Relaxed point defects in NaSbS2 (P1)

Each is one defect in a periodic cell, named by the atoms that it adds and removes. Nearby atoms may have rearranged, and its site needn't be the most stable one. Unless it was free, the lattice is the bulk crystal's, which may come from another functional.

One S vacancy (Na12S23Sb12, charge +2), loosely relaxed in r2SCAN:
47
Lattice="5.2155 -5.0661 -7.7458 -6.3515 -8.5194 0.1279 -6.3714 3.5533 -7.7661" pbc="T T T"
S -5.777 -6.924 -14.412
Na -2.88 -5.87 -13.837
Sb -1.276 -2.341 -12.89
S -5.042 -10.153 -12.714
S -3.85 -3.535 -12.664
S -8.339 -8.484 -12.196
Na -5.499 -7.55 -11.481
Na -9.116 -5.812 -10.953
Na -0.143 -5.878 -10.939
S -2.922 -6.491 -10.664
S -1.026 -3.078 -10.611
S -6.299 -4.915 -10.394
Sb -3.706 -4.124 -10.354
Na -7.279 -2.236 -9.967
Na -4.754 -10.969 -9.813
S -4.721 -1.135 -9.38
Na -1.915 -0.712 -9.298
S -5.272 -8.369 -8.679
Sb -5.66 0.963 -8.613
S 0.242 -6.742 -8.296
Sb -3.312 -7.175 -8.189
S -8.724 -6.623 -8.227
Sb 2.438 -5.744 -8.098
Sb -6.637 -5.436 -7.992
Sb -10.131 -4.302 -7.296
Sb -1.108 -4.277 -7.333
S 1.157 -3.458 -7.295
S -7.88 -3.346 -7.285
Sb -4.481 -2.376 -6.908
Sb -1.811 -11.079 -6.693
S -2.044 -1.875 -6.7
Na -5.509 -9.427 -6.016
S -2.614 -8.892 -6.048
S -5.315 -0.327 -5.953
Na -2.751 0.879 -5.667
Na -0.099 -7.642 -5.619
Sb -3.933 -5.745 -5.039
S -1.322 -5.145 -5.047
S -6.468 -6.992 -4.843
S -4.609 -3.508 -4.369
Na -1.853 -2.551 -3.865
S 0.833 -1.564 -3.283
S -3.585 -6.669 -2.826
S -2.524 0.061 -2.716
Sb -6.245 -7.793 -2.595
Na -4.264 -4.227 -1.543
S -1.669 -3.188 -1.001

One S vacancy (Na12S23Sb12, charge -2), loosely relaxed in r2SCAN:
47
Lattice="5.2155 -5.0661 -7.7458 -6.3515 -8.5194 0.1279 -6.3714 3.5533 -7.7661" pbc="T T T"
S -5.82 -6.784 -14.376
Na -2.919 -5.857 -13.88
Sb -1.317 -2.333 -12.935
S -5.055 -10.148 -12.701
S -3.89 -3.43 -12.71
S -8.374 -8.503 -12.258
Na -5.601 -7.583 -11.599
S -2.94 -6.533 -11.039
Na -0.177 -5.885 -10.943
Na -9.132 -5.73 -10.89
S -1.068 -3.117 -10.615
S -6.303 -5.033 -10.473
Sb -3.67 -4.268 -10.436
Na -4.79 -10.863 -9.797
Na -7.255 -2.367 -9.742
S -4.704 -1.221 -9.372
Na -1.981 -0.773 -9.255
S -5.778 -8.35 -8.857
Sb -2.872 -7.552 -8.592
Sb -5.614 0.921 -8.615
S -0.417 -6.785 -8.286
S -8.78 -6.581 -8.23
Sb -6.355 -6.062 -8.189
Sb 2.665 -5.611 -7.987
Sb -1.051 -4.512 -7.381
Sb -9.91 -4.244 -7.282
S 1.225 -3.496 -7.341
S -7.734 -3.346 -7.099
Sb -4.375 -2.334 -6.774
Sb -1.881 -10.862 -6.718
S -2.031 -1.714 -6.557
Na -5.559 -9.354 -6.138
S -5.323 -0.275 -5.929
S -2.763 -8.786 -5.844
Na -2.725 0.92 -5.685
Na -0.155 -7.69 -5.61
S -1.206 -5.133 -4.977
S -6.44 -6.936 -4.864
Sb -3.826 -5.665 -4.917
S -4.495 -3.385 -4.221
Na -1.79 -2.537 -3.828
S 0.825 -1.501 -3.263
S -3.561 -6.549 -2.682
S -2.498 0.109 -2.674
Sb -6.357 -7.745 -2.588
Na -4.322 -4.094 -1.439
S -1.593 -3.198 -1.017

One S vacancy (Na12S23Sb12, charge +1, atomic moments summing to 0.5 μB), loosely relaxed in r2SCAN:
47
Lattice="5.2155 -5.0661 -7.7458 -6.3515 -8.5194 0.1279 -6.3714 3.5533 -7.7661" pbc="T T T"
S -5.771 -6.902 -14.391
Na -2.905 -5.86 -13.859
Sb -1.277 -2.343 -12.88
S -5.032 -10.157 -12.688
S -3.88 -3.442 -12.694
S -8.334 -8.529 -12.144
Na -5.576 -7.548 -11.536
S -2.956 -6.457 -10.962
Na -0.145 -5.886 -10.942
Na -9.14 -5.807 -10.893
S -1.042 -3.103 -10.607
S -6.317 -4.925 -10.407
Sb -3.726 -4.152 -10.414
Na -7.303 -2.265 -9.885
Na -4.79 -10.893 -9.791
S -4.735 -1.15 -9.383
Na -1.924 -0.719 -9.305
S -5.396 -8.248 -8.736
Sb -3.052 -7.636 -8.692
Sb -5.662 0.943 -8.612
S 0.264 -6.727 -8.272
S -8.725 -6.637 -8.207
Sb 2.441 -5.709 -8.088
Sb -6.562 -5.581 -8.02
Sb -10.072 -4.284 -7.266
Sb -1.102 -4.299 -7.308
S 1.155 -3.435 -7.292
S -7.815 -3.393 -7.225
Sb -4.468 -2.372 -6.858
S -2.028 -1.874 -6.685
Sb -1.836 -11.012 -6.6
Na -5.477 -9.356 -6.041
S -2.649 -8.909 -5.865
S -5.311 -0.329 -5.936
Na -2.761 0.878 -5.654
Na -0.134 -7.652 -5.601
Sb -3.885 -5.728 -5.001
S -1.272 -5.114 -4.996
S -6.496 -6.961 -4.838
S -4.567 -3.472 -4.343
Na -1.85 -2.53 -3.835
S 0.813 -1.528 -3.249
S -3.605 -6.642 -2.772
S -2.538 0.105 -2.698
Sb -6.257 -7.741 -2.6
Na -4.321 -4.217 -1.533
S -1.677 -3.176 -0.994

One S vacancy (Na12S23Sb12, charge -1, atomic moments summing to 0.5 μB), loosely relaxed in r2SCAN:
47
Lattice="5.2155 -5.0661 -7.7458 -6.3515 -8.5194 0.1279 -6.3714 3.5533 -7.7661" pbc="T T T"
S -5.784 -6.84 -14.391
Na -2.934 -5.865 -13.892
Sb -1.279 -2.324 -12.902
S -5.042 -10.152 -12.698
S -3.885 -3.441 -12.697
S -8.336 -8.502 -12.197
Na -5.563 -7.563 -11.571
S -2.937 -6.515 -11.011
Na -0.163 -5.872 -10.956
Na -9.15 -5.786 -10.893
S -1.025 -3.088 -10.616
S -6.291 -4.994 -10.441
Sb -3.686 -4.247 -10.427
Na -4.749 -10.82 -9.798
Na -7.294 -2.334 -9.776
S -4.72 -1.177 -9.381
Na -1.918 -0.748 -9.27
S -5.533 -8.208 -8.746
Sb -2.956 -7.642 -8.638
Sb -5.693 0.915 -8.607
S -0.003 -6.666 -8.251
S -8.724 -6.625 -8.229
Sb -6.4 -5.877 -8.108
Sb 2.537 -5.538 -7.999
Sb -1.082 -4.54 -7.399
Sb -9.958 -4.242 -7.275
S 1.199 -3.457 -7.33
S -7.747 -3.384 -7.139
Sb -4.412 -2.335 -6.834
Sb -1.863 -10.921 -6.679
S -2.034 -1.792 -6.628
Na -5.542 -9.353 -6.07
S -2.731 -8.847 -5.853
S -5.337 -0.287 -5.941
Na -2.75 0.874 -5.686
Na -0.15 -7.692 -5.605
Sb -3.867 -5.694 -4.955
S -1.259 -5.155 -5.001
S -6.504 -6.95 -4.831
S -4.53 -3.421 -4.275
Na -1.839 -2.537 -3.847
S 0.801 -1.525 -3.259
S -3.613 -6.607 -2.714
S -2.545 0.124 -2.671
Sb -6.313 -7.752 -2.583
Na -4.417 -4.154 -1.496
S -1.672 -3.221 -1.033

One Na vacancy (Na11S24Sb12, charge -1), loosely relaxed in r2SCAN:
47
Lattice="5.2155 -5.0661 -7.7458 -6.3515 -8.5194 0.1279 -6.3714 3.5533 -7.7661" pbc="T T T"
S -5.78 -6.848 -14.377
Na -2.933 -5.855 -13.842
Sb -1.245 -2.232 -12.87
S -5.005 -10.145 -12.684
S -3.892 -3.448 -12.688
S -8.285 -8.481 -12.108
Na -5.614 -7.55 -11.507
Na -0.147 -5.938 -10.975
S -2.935 -6.487 -10.945
Na -9.105 -5.943 -10.879
S -1.012 -3.188 -10.663
S -6.301 -4.935 -10.394
Sb -3.591 -4.151 -10.422
Na -7.313 -2.3 -9.852
Na -4.763 -10.807 -9.75
S -2.187 -9.665 -9.372
S -4.762 -1.134 -9.38
S -5.439 -8.149 -8.68
Sb -5.668 0.954 -8.603
Sb -3.047 -7.589 -8.534
S 0.267 -6.692 -8.272
S -8.699 -6.598 -8.148
Sb 2.46 -5.722 -8.084
Sb -6.464 -5.666 -8.045
Sb -9.986 -4.301 -7.289
Sb -1.105 -4.206 -7.296
S 1.168 -3.416 -7.258
S -7.781 -3.34 -7.2
Sb -4.417 -2.362 -6.97
Sb -1.816 -11 -6.744
S -2.002 -1.838 -6.66
Na -5.519 -9.342 -6.062
S -5.289 -0.355 -5.968
S -2.69 -8.931 -5.865
Na -2.755 0.884 -5.663
Na -0.146 -7.689 -5.603
Sb -3.855 -5.732 -5.014
S -1.252 -5.121 -4.996
S -6.494 -6.991 -4.828
S -4.531 -3.484 -4.369
Na -1.856 -2.542 -3.843
S 0.807 -1.534 -3.256
S -3.601 -6.658 -2.778
S -2.547 0.09 -2.701
Sb -6.271 -7.74 -2.575
Na -4.575 -4.25 -1.552
S -1.697 -3.168 -0.998

One Sb vacancy (Na12S24Sb11, charge -3), loosely relaxed in r2SCAN:
47
Lattice="5.2155 -5.0661 -7.7458 -6.3515 -8.5194 0.1279 -6.3714 3.5533 -7.7661" pbc="T T T"
S -5.833 -6.737 -14.335
Na -2.956 -5.915 -13.961
S -3.757 -3.451 -12.778
Sb -1.18 -2.187 -12.759
S -4.915 -10.078 -12.596
S -8.276 -8.447 -11.988
Na -5.641 -7.505 -11.514
S -3.016 -6.575 -11.029
Na -9.033 -5.814 -10.858
Na -0.27 -5.825 -10.943
S -6.355 -4.89 -10.73
Sb -4.03 -4.323 -10.527
S -0.921 -3.076 -10.539
Na -4.679 -10.874 -9.666
Na -7.304 -2.432 -9.75
S -2.093 -9.724 -9.301
S -4.757 -1.122 -9.34
Na -1.873 -0.687 -9.328
S -5.442 -8.319 -8.758
Sb -3.168 -7.635 -8.596
Sb -5.313 1.103 -8.544
S 0.203 -6.632 -8.281
S -9.242 -6.727 -8.176
Sb 2.566 -6.072 -8.174
Sb -1.008 -4.239 -7.313
Sb -9.906 -4.294 -7.221
S -7.735 -3.413 -7.143
S 1.196 -3.408 -7.128
Sb -4.451 -2.371 -6.862
Sb -1.818 -10.898 -6.781
S -2.032 -1.779 -6.643
Na -5.552 -9.322 -6.12
S -2.766 -8.87 -5.878
S -5.298 -0.322 -5.922
Na -0.13 -7.667 -5.589
Na -2.749 0.932 -5.625
Sb -3.832 -5.681 -5.002
S -1.259 -5.097 -4.978
S -6.486 -6.991 -4.825
S -4.506 -3.417 -4.325
Na -1.802 -2.552 -3.824
S 0.874 -1.525 -3.236
S -3.608 -6.607 -2.776
S -2.524 0.023 -2.735
Sb -6.303 -7.752 -2.584
Na -4.502 -4.216 -1.489
S -1.891 -3.259 -1.099

One interstitial S atom (Na12S25Sb12, charge -2), loosely relaxed in r2SCAN:
49
Lattice="5.2155 -5.0661 -7.7458 -6.3515 -8.5194 0.1279 -6.3714 3.5533 -7.7661" pbc="T T T"
S -5.807 -6.8 -14.315
Na -2.857 -5.863 -13.909
S -3.839 -3.532 -12.672
Sb -1.176 -2.269 -12.713
S -4.933 -10.147 -12.597
S -8.225 -8.504 -11.974
Na -5.565 -7.56 -11.509
S -2.904 -6.613 -11.034
Na -0.141 -5.915 -11.006
Na -9.119 -5.826 -10.936
S -6.299 -4.988 -10.479
Sb -3.657 -4.302 -10.417
S -1.003 -3.195 -10.403
Na -7.281 -2.334 -9.935
Na -4.669 -10.918 -9.741
S -4.693 -1.399 -9.494
S -2.085 -9.773 -9.293
Na -1.907 -0.729 -9.3
S -5.39 -8.342 -8.788
Sb -5.549 0.825 -8.767
Sb -3.062 -7.661 -8.588
S 0.235 -6.783 -8.351
S -8.706 -6.565 -8.235
Sb 2.417 -5.807 -8.148
Sb -6.484 -5.587 -8.049
S -12.39 -4.904 -7.667
Sb -1.093 -4.084 -7.272
Sb -10.108 -4.177 -7.18
S 1.263 -3.504 -7.229
S -7.21 -3.259 -7.25
Sb -4.645 -2.527 -6.986
Sb -1.891 -10.888 -6.725
S -1.857 -1.803 -6.659
Na -5.485 -9.393 -6.126
S -5.264 -0.382 -6.046
S -2.671 -8.726 -5.854
Na -2.722 0.868 -5.729
Na -0.115 -7.588 -5.623
S -6.424 -6.987 -5.118
Sb -3.793 -5.717 -5.036
S -1.219 -5.059 -4.953
S -4.544 -3.478 -4.381
Na -1.849 -2.51 -3.892
S 0.822 -1.512 -3.378
Sb -6.282 -7.682 -2.794
S -3.597 -6.635 -2.781
S -2.56 0.042 -2.767
Na -4.501 -4.255 -1.57
S -1.599 -3.243 -1.086

One interstitial S atom (Na12S25Sb12, charge -1, atomic moments summing to 0.7 μB), relaxed in r2SCAN:
49
Lattice="5.2155 -5.0661 -7.7458 -6.3515 -8.5194 0.1279 -6.3714 3.5533 -7.7661" pbc="T T T"
S -1.168 -1.527 -15.467
S -5.748 -6.827 -14.37
Na -2.852 -5.87 -13.904
S -4.987 -10.138 -12.751
Sb -1.188 -2.179 -12.802
S -3.788 -3.487 -12.719
S -8.191 -8.45 -11.991
Na -5.528 -7.543 -11.539
S -2.897 -6.576 -11.025
Na -0.129 -5.933 -11.018
Na -9.099 -5.8 -10.927
S -6.255 -4.957 -10.45
S -0.957 -3.181 -10.512
Sb -3.604 -4.247 -10.439
Na -7.288 -2.346 -9.891
Na -4.663 -10.894 -9.744
S -4.702 -1.376 -9.472
Na -1.904 -0.745 -9.362
S -2.119 -9.722 -9.302
S -5.406 -8.244 -8.753
Sb -5.57 0.832 -8.718
Sb -3.024 -7.592 -8.575
S 0.133 -6.729 -8.331
S -8.677 -6.632 -8.254
Sb 2.465 -5.869 -8.064
Sb -6.466 -5.664 -8.055
Sb -1.016 -4.298 -7.365
Sb -9.961 -4.14 -7.329
S 1.25 -3.478 -7.243
S -7.589 -3.372 -7.182
Sb -4.422 -2.438 -6.931
Sb -1.872 -10.827 -6.75
S -1.978 -1.861 -6.719
Na -5.44 -9.36 -6.093
S -5.255 -0.365 -6.019
S -2.651 -8.672 -5.846
Na -2.734 0.873 -5.741
Na -0.071 -7.629 -5.613
S -6.48 -7.018 -4.958
Sb -3.787 -5.725 -5.025
S -1.208 -5.11 -5.003
S -4.475 -3.458 -4.36
Na -1.809 -2.553 -3.896
S 0.831 -1.55 -3.346
S -3.6 -6.62 -2.764
Sb -6.303 -7.774 -2.667
S -2.519 0.016 -2.687
Na -4.53 -4.229 -1.571
S -1.633 -3.253 -1.085

One interstitial Sb atom (Na12S24Sb13, charge +5), loosely relaxed in r2SCAN:
49
Lattice="5.2155 -5.0661 -7.7458 -6.3515 -8.5194 0.1279 -6.3714 3.5533 -7.7661" pbc="T T T"
S -5.732 -6.92 -14.296
Na -2.967 -5.767 -13.985
Sb -1.588 -2.38 -12.818
S -3.878 -3.395 -12.641
S -4.582 -10.02 -12.424
S -8.405 -8.524 -12.133
Na -5.659 -7.533 -11.521
S -2.796 -6.794 -11.126
Na -0.044 -5.845 -11.026
Na -9.186 -5.799 -10.93
S -1.14 -3.133 -10.571
Sb -3.592 -4.425 -10.457
S -6.179 -4.914 -10.445
Na -7.239 -2.211 -9.985
Na -4.878 -10.982 -9.636
S -2.211 -9.799 -9.574
S -4.676 -1.019 -9.511
Na -1.876 -0.64 -9.316
S -5.404 -8.208 -8.706
Sb -5.728 1.032 -8.614
Sb -2.97 -7.682 -8.536
S 0.158 -6.694 -8.3
S -8.573 -6.528 -8.214
Sb -6.264 -5.857 -8.122
Sb 2.342 -5.701 -8.06
Sb -1.171 -4.239 -7.348
Sb -4.458 -2.18 -7.254
S 1.106 -3.49 -7.184
Sb -9.875 -4.26 -7.062
S -7.591 -3.409 -6.762
Sb -1.746 -11.124 -6.674
S -2.057 -1.806 -6.72
S -2.665 -8.951 -6.102
S -5.344 -0.237 -6.105
Na -5.492 -9.45 -6.05
Na -0.2 -7.623 -5.652
Na -2.806 0.829 -5.723
S -1.395 -5.004 -4.963
Sb -3.766 -5.845 -4.943
S -6.694 -6.696 -4.714
S -4.916 -3.617 -4.362
Sb -7.341 -4.261 -4.33
Na -1.799 -2.415 -3.829
S 0.764 -1.375 -3.368
S -3.603 -6.672 -2.691
S -2.56 0.128 -2.655
Sb -6.329 -7.722 -2.445
Na -4.428 -4.243 -1.455
S -1.686 -3.192 -1.067

One interstitial Sb atom (Na12S24Sb13, charge +3), loosely relaxed in r2SCAN:
49
Lattice="5.2155 -5.0661 -7.7458 -6.3515 -8.5194 0.1279 -6.3714 3.5533 -7.7661" pbc="T T T"
S -5.793 -6.829 -14.362
Na -2.86 -5.871 -13.83
Sb -1.079 -2.265 -12.756
S -5.011 -10.053 -12.616
S -4.039 -3.235 -12.501
S -8.414 -8.572 -12.028
Na -5.548 -7.453 -11.481
S -2.954 -6.417 -10.984
Na -0.171 -5.848 -10.951
Na -9.055 -5.762 -10.896
S -0.985 -3.147 -10.514
S -6.271 -4.869 -10.317
Sb -3.676 -4.21 -10.243
Na -4.661 -10.826 -9.774
Na -7.404 -2.319 -9.742
S -4.766 -1.159 -9.537
S -2.081 -9.633 -9.348
Na -1.824 -0.723 -9.264
S -5.422 -8.163 -8.691
Sb -5.618 0.957 -8.612
Sb -3.068 -7.564 -8.47
S -8.742 -6.626 -8.193
S 0.355 -6.642 -8.244
Sb 2.601 -5.793 -8.161
Sb -6.558 -5.633 -7.975
Sb -0.946 -4.285 -7.201
Sb -10.061 -4.183 -7.238
S 1.32 -3.389 -7.17
S -7.806 -3.372 -7.131
Sb -1.845 -10.804 -7.035
Sb -4.368 -2.5 -6.663
S -1.971 -1.868 -6.605
Na -5.558 -9.279 -6.079
S -5.256 -0.344 -6.053
S -2.721 -8.832 -5.942
Na -2.739 0.924 -5.672
Na -0.19 -7.696 -5.603
Sb -4.076 -5.834 -4.924
S -1.033 -5.072 -4.87
S -6.429 -6.854 -4.781
Sb 1.692 -4.31 -4.367
S -4.574 -3.463 -4.341
Na -1.842 -2.51 -3.819
S 0.857 -1.497 -3.286
S -2.475 0.103 -2.757
S -3.647 -6.621 -2.691
Sb -6.255 -7.726 -2.518
Na -4.468 -4.172 -1.468
S -1.654 -3.152 -0.982

One interstitial Sb atom (Na12S24Sb13, charge +4, atomic moments summing to 0.7 μB), loosely relaxed in r2SCAN:
49
Lattice="5.2155 -5.0661 -7.7458 -6.3515 -8.5194 0.1279 -6.3714 3.5533 -7.7661" pbc="T T T"
S -5.808 -6.833 -14.356
Na -2.862 -5.881 -13.837
Sb -1.092 -2.298 -12.745
S -5.055 -10.034 -12.606
S -4.05 -3.219 -12.504
S -8.523 -8.601 -12.011
Na -5.55 -7.435 -11.479
S -2.964 -6.398 -10.997
Na -0.177 -5.844 -10.97
Na -9.036 -5.75 -10.904
S -0.986 -3.151 -10.496
S -6.278 -4.861 -10.31
Sb -3.689 -4.21 -10.232
Na -4.649 -10.824 -9.776
Na -7.436 -2.343 -9.705
S -4.786 -1.157 -9.608
S -2.075 -9.622 -9.36
Na -1.833 -0.714 -9.245
S -5.426 -8.166 -8.699
Sb -5.6 0.964 -8.619
Sb -3.082 -7.549 -8.486
S -8.754 -6.616 -8.186
S 0.377 -6.607 -8.239
Sb 2.654 -5.836 -8.167
Sb -6.568 -5.621 -7.965
Sb -0.911 -4.284 -7.175
Sb -10.08 -4.191 -7.245
Sb -1.847 -10.775 -7.074
S -7.822 -3.384 -7.113
S 1.353 -3.397 -7.036
Sb -4.362 -2.507 -6.682
S -1.968 -1.876 -6.599
Na -5.556 -9.261 -6.086
S -5.256 -0.343 -6.1
S -2.719 -8.811 -5.954
Na -2.757 0.94 -5.663
Na -0.181 -7.715 -5.604
Sb -4.116 -5.845 -4.931
S -6.421 -6.85 -4.781
S -0.906 -5.027 -4.826
Sb 1.694 -4.329 -4.388
S -4.586 -3.47 -4.37
Na -1.848 -2.5 -3.81
S 0.897 -1.56 -3.329
S -3.665 -6.613 -2.696
S -2.454 0.107 -2.75
Sb -6.221 -7.774 -2.531
Na -4.47 -4.165 -1.454
S -1.64 -3.154 -0.988

S in place of one Na atom (Na11S25Sb12, charge +1), loosely relaxed in r2SCAN:
48
Lattice="5.2155 -5.0661 -7.7458 -6.3515 -8.5194 0.1279 -6.3714 3.5533 -7.7661" pbc="T T T"
S -5.802 -6.794 -14.649
Na -3.015 -5.941 -13.755
S -4.993 -9.984 -12.935
Sb -1.523 -2.71 -12.739
S -3.9 -3.436 -12.472
S -7.93 -8.671 -12.071
S -5.863 -8.584 -11.741
Na -0.158 -5.976 -10.907
Na -9.073 -5.871 -10.888
S -2.97 -6.564 -10.836
S -0.987 -3.269 -10.485
S -6.26 -4.921 -10.369
Sb -3.762 -4.348 -10.181
Na -7.235 -2.198 -9.971
Na -4.784 -10.727 -9.764
S -2.197 -9.607 -9.352
S -4.707 -1.029 -9.381
Na -1.844 -0.702 -9.291
Sb -5.686 1.022 -8.569
S -5.462 -8.071 -8.395
Sb -3.095 -7.511 -8.399
S 0.294 -6.66 -8.196
S -8.696 -6.553 -8.135
Sb 2.496 -5.662 -8.097
Sb -6.499 -5.568 -7.958
Sb -10.032 -4.013 -7.597
S -7.791 -3.2 -7.393
Sb -1.037 -4.314 -7.328
S 1.188 -3.383 -7.252
Sb -1.849 -10.831 -7.13
Sb -4.471 -2.314 -6.889
S -2.041 -1.839 -6.687
Na -5.5 -9.367 -5.909
S -2.663 -8.956 -5.869
S -5.347 -0.278 -5.892
Na -2.707 0.777 -5.67
Na -0.167 -7.726 -5.57
Sb -3.888 -5.726 -5.06
S -1.267 -5.136 -5.016
S -6.498 -6.912 -4.847
S -4.54 -3.455 -4.421
Na -1.824 -2.519 -3.847
S 0.833 -1.472 -3.2
S -3.589 -6.65 -2.832
S -2.52 0.154 -2.692
Sb -6.239 -7.662 -2.602
Na -4.496 -4.142 -1.688
S -1.704 -3.11 -0.963

S in place of one Na atom (Na11S25Sb12, charge +3), loosely relaxed in r2SCAN:
48
Lattice="5.2155 -5.0661 -7.7458 -6.3515 -8.5194 0.1279 -6.3714 3.5533 -7.7661" pbc="T T T"
S -5.835 -6.886 -14.398
Na -2.786 -6.019 -13.914
S -3.816 -3.568 -12.66
S -5.175 -10.139 -12.633
Sb -1.411 -2.202 -12.648
Na -5.468 -7.551 -11.508
S -8.345 -8.333 -11.45
S -2.843 -6.606 -10.953
Na -0.083 -5.901 -10.978
Na -9.163 -5.596 -10.987
S -1.051 -3.221 -10.53
S -6.274 -5.048 -10.443
Sb -3.556 -4.293 -10.389
Na -7.406 -2.531 -9.864
Na -4.754 -10.878 -9.811
S -2.3 -0.271 -9.582
S -4.289 -0.839 -9.487
S -2.091 -9.663 -9.329
S -5.356 -8.245 -8.712
Sb -5.728 1.115 -8.584
Sb -2.996 -7.488 -8.523
S -8.727 -6.908 -8.434
S 0.249 -6.717 -8.264
Sb -6.378 -5.897 -8.166
Sb 2.343 -5.573 -8.048
Sb -1.131 -4.255 -7.271
S -7.966 -3.722 -7.266
Sb -10.305 -4.169 -7.181
S 1.196 -3.455 -7.224
Sb -1.927 -10.748 -7.104
Sb -4.397 -2.45 -6.67
S -1.974 -1.89 -6.59
Na -5.537 -9.344 -6
S -5.253 -0.316 -5.995
S -2.683 -8.809 -5.947
Na -0.099 -7.605 -5.587
Na -2.785 0.907 -5.548
Sb -3.908 -5.774 -5.051
S -1.307 -5.143 -4.988
S -6.52 -6.927 -4.886
S -4.586 -3.471 -4.4
Na -1.758 -2.579 -3.781
S 0.833 -1.429 -3.203
S -3.691 -6.572 -2.786
S -2.569 0.076 -2.692
Sb -6.321 -7.65 -2.62
Na -4.371 -4.153 -1.537
S -1.427 -3.534 -1.099

S in place of one Na atom (Na11S25Sb12, charge -1), loosely relaxed in r2SCAN:
48
Lattice="5.2155 -5.0661 -7.7458 -6.3515 -8.5194 0.1279 -6.3714 3.5533 -7.7661" pbc="T T T"
S -5.828 -6.951 -14.469
S -3.642 -4.271 -13.724
S -5.03 -10.163 -12.697
Sb -1.228 -2.121 -12.704
S -4.066 -2.955 -12.198
S -8.126 -8.334 -11.969
Na -5.445 -7.505 -11.567
Na -0.173 -5.886 -11.071
S -2.935 -6.413 -10.927
Na -9.15 -5.854 -10.893
S -0.972 -3.136 -10.521
S -6.231 -4.921 -10.276
Sb -3.667 -4.251 -10.106
Na -7.292 -2.328 -9.891
Na -4.654 -10.978 -9.689
S -4.714 -1.154 -9.451
S -2.133 -9.749 -9.321
Na -1.866 -0.71 -9.341
S -5.409 -8.271 -8.702
Sb -5.712 0.859 -8.606
Sb -3.07 -7.661 -8.497
S 0.267 -6.739 -8.436
S -8.738 -6.689 -8.201
Sb 2.567 -6.078 -8.075
Sb -6.615 -5.597 -7.901
Sb -10.115 -4.264 -7.298
Sb -0.974 -4.34 -7.347
S 1.272 -3.549 -7.168
S -7.854 -3.402 -7.195
Sb -4.428 -2.418 -6.861
Sb -1.88 -11.002 -6.82
S -1.975 -1.92 -6.748
Na -5.486 -9.444 -6.058
S -5.269 -0.347 -6.042
S -2.659 -8.918 -5.888
Na -0.073 -7.752 -5.758
Na -2.734 0.841 -5.652
S -1.231 -5.209 -5.051
Sb -3.834 -5.809 -5.017
S -6.438 -7.012 -4.903
S -4.499 -3.5 -4.427
Na -1.788 -2.588 -3.964
S 0.821 -1.566 -3.287
S -2.537 -0.011 -2.896
S -3.537 -6.655 -2.788
Sb -6.456 -7.844 -2.655
Na -4.533 -4.305 -1.599
S -1.709 -3.292 -1.229

S in place of one Na atom (Na11S25Sb12, charge -3), loosely relaxed in r2SCAN:
48
Lattice="5.2155 -5.0661 -7.7458 -6.3515 -8.5194 0.1279 -6.3714 3.5533 -7.7661" pbc="T T T"
S -5.908 -6.913 -14.378
S -3.663 -4.254 -13.766
Sb -1.147 -2.116 -12.729
S -5.026 -10.158 -12.642
S -4.065 -2.958 -12.213
S -8.136 -8.355 -11.934
Na -5.461 -7.495 -11.533
Na -0.162 -5.891 -11.074
S -2.914 -6.434 -10.978
Na -9.138 -5.802 -10.859
S -6.26 -4.978 -10.395
S -1.067 -3.193 -10.419
Sb -3.594 -4.263 -10.127
Na -7.256 -2.367 -9.937
Na -4.661 -11.047 -9.662
S -4.704 -1.208 -9.476
S -2.097 -9.802 -9.307
Na -1.87 -0.689 -9.233
S -5.378 -8.467 -8.822
Sb -5.726 0.796 -8.603
Sb -3.109 -7.74 -8.518
S 0.256 -6.795 -8.479
S -8.73 -6.592 -8.191
Sb 2.516 -6.094 -8.109
Sb -6.555 -5.551 -7.978
Sb -1.02 -4.087 -7.266
Sb -10.479 -4.241 -7.224
S -7.186 -3.261 -7.227
S 1.351 -3.646 -7.133
Sb -4.727 -2.583 -6.916
Sb -1.919 -10.998 -6.718
S -1.732 -1.822 -6.657
Na -5.497 -9.448 -6.083
S -5.286 -0.396 -6.079
S -2.754 -8.823 -5.862
Na -0.125 -7.664 -5.762
Na -2.719 0.805 -5.723
S -6.428 -6.992 -4.953
Sb -3.799 -5.793 -5.015
S -1.232 -5.135 -4.987
S -4.552 -3.503 -4.416
Na -1.818 -2.543 -3.968
S 0.819 -1.55 -3.284
S -2.564 0.015 -2.954
S -3.556 -6.636 -2.767
Sb -6.467 -7.822 -2.697
Na -4.516 -4.317 -1.566
S -1.718 -3.356 -1.263

S in place of one Na atom (Na11S25Sb12, charge +2, atomic moments summing to 0.6 μB), loosely relaxed in r2SCAN:
48
Lattice="5.2155 -5.0661 -7.7458 -6.3515 -8.5194 0.1279 -6.3714 3.5533 -7.7661" pbc="T T T"
S -5.834 -6.859 -14.359
Na -2.848 -5.868 -13.907
Sb -1.304 -2.49 -12.819
S -5.104 -10.129 -12.613
S -3.83 -3.54 -12.612
S -2.234 -0.209 -11.884
Na -5.6 -7.547 -11.472
Na -0.101 -6.035 -11.001
S -2.924 -6.651 -10.928
Na -9.073 -5.706 -10.859
S -0.95 -3.398 -10.643
S -6.273 -4.952 -10.352
Sb -3.565 -4.328 -10.358
Na -7.355 -2.373 -9.875
S -2.545 -0.616 -9.928
Na -4.789 -10.825 -9.755
S -4.54 -0.955 -9.65
S -2.124 -9.671 -9.264
S -5.46 -8.178 -8.662
Sb -5.607 1.135 -8.645
Sb -3.11 -7.521 -8.492
S 0.304 -6.703 -8.27
S -8.805 -6.524 -8.138
Sb 2.419 -5.58 -8.05
Sb -6.505 -5.664 -7.996
Sb -1.106 -4.268 -7.302
Sb -10.05 -4.283 -7.183
S -7.831 -3.371 -7.176
S 1.192 -3.443 -7.229
Sb -1.875 -10.759 -7.024
Sb -4.38 -2.486 -6.709
S -1.977 -1.884 -6.663
Na -5.547 -9.31 -6.035
S -5.227 -0.337 -6.043
S -2.698 -8.835 -5.853
Na -0.109 -7.647 -5.594
Na -2.745 0.919 -5.59
Sb -3.834 -5.805 -5.039
S -1.252 -5.133 -4.996
S -6.483 -6.903 -4.827
S -4.525 -3.482 -4.412
Na -1.74 -2.532 -3.826
S 0.866 -1.397 -3.24
S -3.614 -6.574 -2.764
S -2.523 0.116 -2.69
Sb -6.295 -7.635 -2.567
Na -4.407 -4.205 -1.473
S -1.451 -3.306 -1.076
